Relaxed structures from a DFT study of these cases:
- H in place of one Cu atom in the top plane of the Cu(111) surface; H sits at the side of the vacancy
- H in place of one Cu atom 2.1 Å below the Cu(111) surface; H sits at the side of the vacancy
- H in place of one Cu atom 4.1 Å below the Cu(111) surface; H sits at the side of the vacancy

They can include metastable forms, forms that only their symmetry keeps from distorting, and reference structures, such as a clean host or a free molecule. Many lattices were held, and may come from another functional. Learned potentials proposed many of the starting structures, and made any amorphous part.

A slab (53 Cu and 1 H atoms), relaxed in rev-vdW-DF2 with the first 18 atoms held:
54
Lattice="7.6515 0 0 -3.8258 6.6264 0 0 0 23.9" pbc="T T F"
Cu 0 0 5.5
Cu 2.55 0 5.5
Cu 5.101 0 5.5
Cu -1.275 2.209 5.5
Cu 1.275 2.209 5.5
Cu 3.826 2.209 5.5
Cu -2.55 4.418 5.5
Cu 0 4.418 5.5
Cu 2.55 4.418 5.5
Cu 0 1.472 7.583
Cu 2.551 1.472 7.583
Cu 5.101 1.472 7.583
Cu -1.275 3.681 7.583
Cu 1.275 3.681 7.583
Cu 3.826 3.681 7.583
Cu -2.551 5.89 7.583
Cu 0 5.89 7.583
Cu 2.55 5.89 7.583
Cu 1.275 0.736 9.682
Cu 3.823 0.735 9.669
Cu 6.377 0.735 9.669
Cu 0 2.943 9.669
Cu 2.549 2.943 9.669
Cu 5.1 2.944 9.669
Cu -1.277 5.154 9.669
Cu 1.274 5.153 9.669
Cu 3.826 5.154 9.67
Cu 1.274 2.218 11.766
Cu 3.823 2.206 11.751
Cu 6.375 2.207 11.752
Cu -0.001 4.416 11.754
Cu 2.547 4.416 11.754
Cu 5.099 4.416 11.752
Cu -1.267 6.619 11.765
Cu 1.272 6.623 11.753
Cu 3.815 6.62 11.765
Cu -0.004 1.47 13.836
Cu 2.547 1.47 13.836
Cu 5.097 1.473 13.838
Cu -1.282 3.676 13.839
Cu 3.825 3.676 13.838
Cu -2.554 5.886 13.836
Cu 1.271 3.682 13.893
Cu -0.001 5.885 13.892
Cu 2.544 5.885 13.89
H 1.271 5.152 14.804
Cu 1.271 0.733 15.905
Cu 3.81 0.755 15.9
Cu 6.381 0.756 15.899
Cu -0.022 2.919 15.9
Cu 2.561 2.92 15.9
Cu 5.096 2.94 15.911
Cu -1.308 5.146 15.9
Cu 3.846 5.146 15.899

A slab (53 Cu and 1 H atoms), relaxed in rev-vdW-DF2 with the first 18 atoms held:
54
Lattice="7.6515 0 0 -3.8258 6.6264 0 0 0 23.9" pbc="T T F"
Cu 0 0 5.5
Cu 2.55 0 5.5
Cu 5.101 0 5.5
Cu -1.275 2.209 5.5
Cu 1.275 2.209 5.5
Cu 3.826 2.209 5.5
Cu -2.55 4.418 5.5
Cu 0 4.418 5.5
Cu 2.55 4.418 5.5
Cu 0 1.472 7.583
Cu 2.551 1.472 7.583
Cu 5.101 1.472 7.583
Cu -1.275 3.681 7.583
Cu 1.275 3.681 7.583
Cu 3.826 3.681 7.583
Cu -2.551 5.89 7.583
Cu 0 5.89 7.583
Cu 2.55 5.89 7.583
Cu 1.276 0.736 9.673
Cu 3.828 0.736 9.67
Cu 6.374 0.736 9.67
Cu -0.002 2.947 9.672
Cu 2.552 2.946 9.672
Cu 5.101 2.95 9.666
Cu -1.277 5.151 9.669
Cu 1.275 5.156 9.669
Cu 3.828 5.151 9.669
Cu 3.831 2.211 11.75
Cu 1.277 2.213 11.757
Cu 6.372 2.212 11.75
Cu -2.549 4.42 11.781
Cu 0.002 4.423 11.762
Cu 2.55 4.422 11.761
Cu -1.27 6.62 11.757
Cu 1.275 6.622 11.771
Cu 3.823 6.621 11.756
Cu 0 1.473 13.822
Cu 2.553 1.472 13.823
Cu 5.101 1.47 13.835
Cu -1.252 3.678 13.852
Cu 1.277 3.704 13.861
Cu 3.805 3.679 13.852
Cu -2.549 5.919 13.855
Cu 0.021 5.874 13.881
Cu 2.533 5.875 13.88
Cu 3.837 0.734 15.866
Cu 6.367 0.735 15.865
Cu 5.101 2.947 15.889
Cu -0.009 2.954 15.914
Cu 2.561 2.952 15.914
Cu -1.29 5.161 15.878
Cu 3.839 5.161 15.878
Cu 1.276 0.756 15.951
H 1.276 2.28 16.859

A slab (53 Cu and 1 H atoms), relaxed in rev-vdW-DF2 with the first 18 atoms held:
54
Lattice="7.6515 0 0 -3.8258 6.6264 0 0 0 23.9" pbc="T T F"
Cu 0 0 5.5
Cu 2.55 0 5.5
Cu 5.101 0 5.5
Cu -1.275 2.209 5.5
Cu 1.275 2.209 5.5
Cu 3.826 2.209 5.5
Cu -2.55 4.418 5.5
Cu 0 4.418 5.5
Cu 2.55 4.418 5.5
Cu 0 1.472 7.583
Cu 2.551 1.472 7.583
Cu 5.101 1.472 7.583
Cu -1.275 3.681 7.583
Cu 1.275 3.681 7.583
Cu 3.826 3.681 7.583
Cu -2.551 5.89 7.583
Cu 0 5.89 7.583
Cu 2.55 5.89 7.583
Cu 1.275 0.74 9.681
Cu 3.826 0.734 9.663
Cu 6.376 0.74 9.681
Cu 0 2.947 9.667
Cu 2.552 2.945 9.675
Cu 5.1 2.945 9.675
Cu -1.273 5.156 9.675
Cu 1.273 5.156 9.676
Cu 3.826 5.158 9.672
Cu 0 0.006 11.77
Cu -1.267 2.222 11.76
Cu 1.267 2.222 11.76
Cu 3.826 2.222 11.752
Cu -2.546 4.417 11.761
Cu 0 4.425 11.766
Cu 2.546 4.417 11.761
Cu -1.287 6.604 11.77
Cu 1.287 6.605 11.77
H 3.825 0.648 12.856
Cu -1.263 3.725 13.833
Cu 1.263 3.725 13.833
Cu 3.825 3.706 13.842
Cu -2.536 5.9 13.847
Cu 2.536 5.9 13.847
Cu 0 1.488 13.852
Cu 2.542 1.469 13.864
Cu 5.109 1.47 13.864
Cu 3.826 0.746 15.905
Cu 1.279 0.752 15.906
Cu 6.373 0.752 15.905
Cu 0 2.981 15.886
Cu 2.544 2.972 15.876
Cu 5.107 2.972 15.876
Cu -1.252 5.191 15.862
Cu 1.251 5.191 15.861
Cu 3.826 5.179 15.891

A slab (53 Cu and 1 H atoms), relaxed in rev-vdW-DF2 with the first 18 atoms held:
54
Lattice="7.6515 0 0 -3.8258 6.6264 0 0 0 23.9" pbc="T T F"
Cu 0 0 5.5
Cu 2.55 0 5.5
Cu 5.101 0 5.5
Cu -1.275 2.209 5.5
Cu 1.275 2.209 5.5
Cu 3.826 2.209 5.5
Cu -2.55 4.418 5.5
Cu 0 4.418 5.5
Cu 2.55 4.418 5.5
Cu 0 1.472 7.583
Cu 2.551 1.472 7.583
Cu 5.101 1.472 7.583
Cu -1.275 3.681 7.583
Cu 1.275 3.681 7.583
Cu 3.826 3.681 7.583
Cu -2.551 5.89 7.583
Cu 0 5.89 7.583
Cu 2.55 5.89 7.583
Cu 1.279 0.734 9.677
Cu 3.825 0.739 9.661
Cu 6.371 0.734 9.677
Cu -0.001 2.95 9.677
Cu 2.549 2.943 9.67
Cu 5.102 2.943 9.67
Cu -1.278 5.151 9.661
Cu 1.277 5.152 9.662
Cu 3.825 5.154 9.67
Cu 2.542 0.003 11.775
Cu 5.106 0.002 11.776
Cu 1.278 2.211 11.763
Cu 3.825 2.214 11.752
Cu 6.372 2.21 11.763
Cu -0.001 4.409 11.776
Cu 2.554 4.413 11.753
Cu 5.095 4.413 11.753
Cu 3.825 6.621 11.763
H -0.003 5.89 12.629
Cu 0 1.471 13.846
Cu 2.558 1.458 13.842
Cu 5.094 1.459 13.843
Cu -1.268 3.691 13.843
Cu 1.268 3.691 13.843
Cu 3.826 3.679 13.832
Cu -2.537 5.888 13.843
Cu 2.536 5.888 13.843
Cu 1.283 0.731 15.889
Cu 3.826 0.708 15.858
Cu 6.369 0.731 15.889
Cu 2.548 2.941 15.874
Cu 5.103 2.941 15.875
Cu 0 2.953 15.889
Cu -1.254 5.163 15.859
Cu 1.254 5.164 15.858
Cu 3.826 5.154 15.875

A slab (53 Cu and 1 H atoms), relaxed in rev-vdW-DF2 with the first 18 atoms held:
54
Lattice="7.6515 0 0 -3.8258 6.6264 0 0 0 23.9" pbc="T T F"
Cu 0 0 5.5
Cu 2.55 0 5.5
Cu 5.101 0 5.5
Cu -1.275 2.209 5.5
Cu 1.275 2.209 5.5
Cu 3.826 2.209 5.5
Cu -2.55 4.418 5.5
Cu 0 4.418 5.5
Cu 2.55 4.418 5.5
Cu 0 1.472 7.583
Cu 2.551 1.472 7.583
Cu 5.101 1.472 7.583
Cu -1.275 3.681 7.583
Cu 1.275 3.681 7.583
Cu 3.826 3.681 7.583
Cu -2.551 5.89 7.583
Cu 0 5.89 7.583
Cu 2.55 5.89 7.583
Cu 1.273 0.738 9.677
Cu 3.826 0.735 9.676
Cu 6.378 0.738 9.677
Cu 0 2.943 9.677
Cu 2.55 2.944 9.669
Cu 5.102 2.944 9.669
Cu -1.274 5.154 9.676
Cu 1.274 5.154 9.677
Cu 3.826 5.154 9.669
Cu 1.279 2.212 11.764
Cu 3.826 2.203 11.754
Cu 6.374 2.212 11.764
Cu -2.546 4.419 11.754
Cu 0 4.437 11.774
Cu 2.547 4.419 11.754
Cu -1.259 6.618 11.772
Cu 1.26 6.618 11.772
Cu 3.826 6.624 11.764
Cu 2.572 1.438 13.832
Cu 5.081 1.438 13.832
Cu 0.001 1.473 13.831
Cu -1.257 3.716 13.832
Cu 1.258 3.716 13.832
Cu 3.826 3.679 13.814
Cu -2.511 5.888 13.831
Cu 2.512 5.888 13.831
Cu 1.267 0.74 15.872
Cu 3.827 0.732 15.89
Cu 6.385 0.74 15.872
Cu 0 2.934 15.872
Cu 2.55 2.942 15.852
Cu 5.103 2.943 15.852
Cu -1.272 5.154 15.89
Cu 1.273 5.154 15.891
Cu 3.826 5.153 15.85
H 0 5.888 16.775

A slab (53 Cu and 1 H atoms), relaxed in rev-vdW-DF2 with the first 18 atoms held:
54
Lattice="7.6515 0 0 -3.8258 6.6264 0 0 0 23.9" pbc="T T F"
Cu 0 0 5.5
Cu 2.55 0 5.5
Cu 5.101 0 5.5
Cu -1.275 2.209 5.5
Cu 1.275 2.209 5.5
Cu 3.826 2.209 5.5
Cu -2.55 4.418 5.5
Cu 0 4.418 5.5
Cu 2.55 4.418 5.5
Cu 0 1.472 7.583
Cu 2.551 1.472 7.583
Cu 5.101 1.472 7.583
Cu -1.275 3.681 7.583
Cu 1.275 3.681 7.583
Cu 3.826 3.681 7.583
Cu -2.551 5.89 7.583
Cu 0 5.89 7.583
Cu 2.55 5.89 7.583
Cu 1.266 0.747 9.674
Cu 6.385 0.747 9.674
Cu 3.826 0.751 9.665
Cu 2.546 2.942 9.673
Cu 5.105 2.942 9.673
Cu 0 2.955 9.682
Cu -1.29 5.132 9.679
Cu 1.289 5.132 9.679
Cu 3.826 5.158 9.682
H 0 5.803 10.766
Cu -1.264 2.248 11.748
Cu 1.263 2.248 11.748
Cu 0 0.008 11.76
Cu 3.825 2.232 11.755
Cu -2.533 4.425 11.759
Cu 2.532 4.425 11.759
Cu -1.285 6.622 11.774
Cu 1.284 6.622 11.774
Cu 0 1.498 13.829
Cu 2.549 1.49 13.826
Cu 5.101 1.49 13.826
Cu -1.262 3.708 13.804
Cu 1.26 3.708 13.804
Cu 3.825 3.7 13.832
Cu -2.546 5.902 13.841
Cu 0 5.896 13.832
Cu 2.545 5.902 13.841
Cu 1.276 0.754 15.891
Cu 3.825 0.755 15.893
Cu 6.375 0.754 15.891
Cu 0 2.966 15.877
Cu 2.546 2.964 15.882
Cu 5.105 2.964 15.881
Cu -1.275 5.166 15.891
Cu 1.274 5.166 15.891
Cu 3.826 5.171 15.895

A slab (53 Cu and 1 H atoms), relaxed in rev-vdW-DF2 with the first 18 atoms held:
54
Lattice="7.6515 0 0 -3.8258 6.6264 0 0 0 23.9" pbc="T T F"
Cu 0 0 5.5
Cu 2.55 0 5.5
Cu 5.101 0 5.5
Cu -1.275 2.209 5.5
Cu 1.275 2.209 5.5
Cu 3.826 2.209 5.5
Cu -2.55 4.418 5.5
Cu 0 4.418 5.5
Cu 2.55 4.418 5.5
Cu 0 1.472 7.583
Cu 2.551 1.472 7.583
Cu 5.101 1.472 7.583
Cu -1.275 3.681 7.583
Cu 1.275 3.681 7.583
Cu 3.826 3.681 7.583
Cu -2.551 5.89 7.583
Cu 0 5.89 7.583
Cu 2.55 5.89 7.583
Cu 1.276 0.74 9.677
Cu 3.828 0.732 9.663
Cu 6.375 0.737 9.667
Cu 5.107 2.946 9.664
Cu 0 2.964 9.69
Cu 2.543 2.95 9.67
Cu -1.266 5.15 9.668
Cu 1.259 5.145 9.69
Cu 3.824 5.153 9.677
Cu 7.647 0.004 11.745
Cu -1.258 2.219 11.736
Cu 1.262 2.236 11.749
Cu 3.829 2.208 11.743
Cu -2.537 4.402 11.727
Cu 2.522 4.418 11.75
Cu -1.253 6.626 11.727
Cu 1.276 6.608 11.736
H -1.191 5.107 12.73
Cu 0.017 1.471 13.826
Cu 2.559 1.482 13.834
Cu 5.111 1.469 13.818
Cu -1.248 3.653 13.817
Cu 1.285 3.678 13.821
Cu 3.824 3.673 13.834
Cu -2.546 5.89 13.841
Cu 0.04 5.884 13.817
Cu 2.562 5.88 13.826
Cu 1.29 0.733 15.895
Cu 3.839 0.73 15.887
Cu 6.388 0.732 15.894
Cu 0.015 2.94 15.891
Cu 2.562 2.94 15.915
Cu 5.115 2.939 15.887
Cu -1.256 5.145 15.905
Cu 1.289 5.146 15.89
Cu 3.838 5.146 15.895
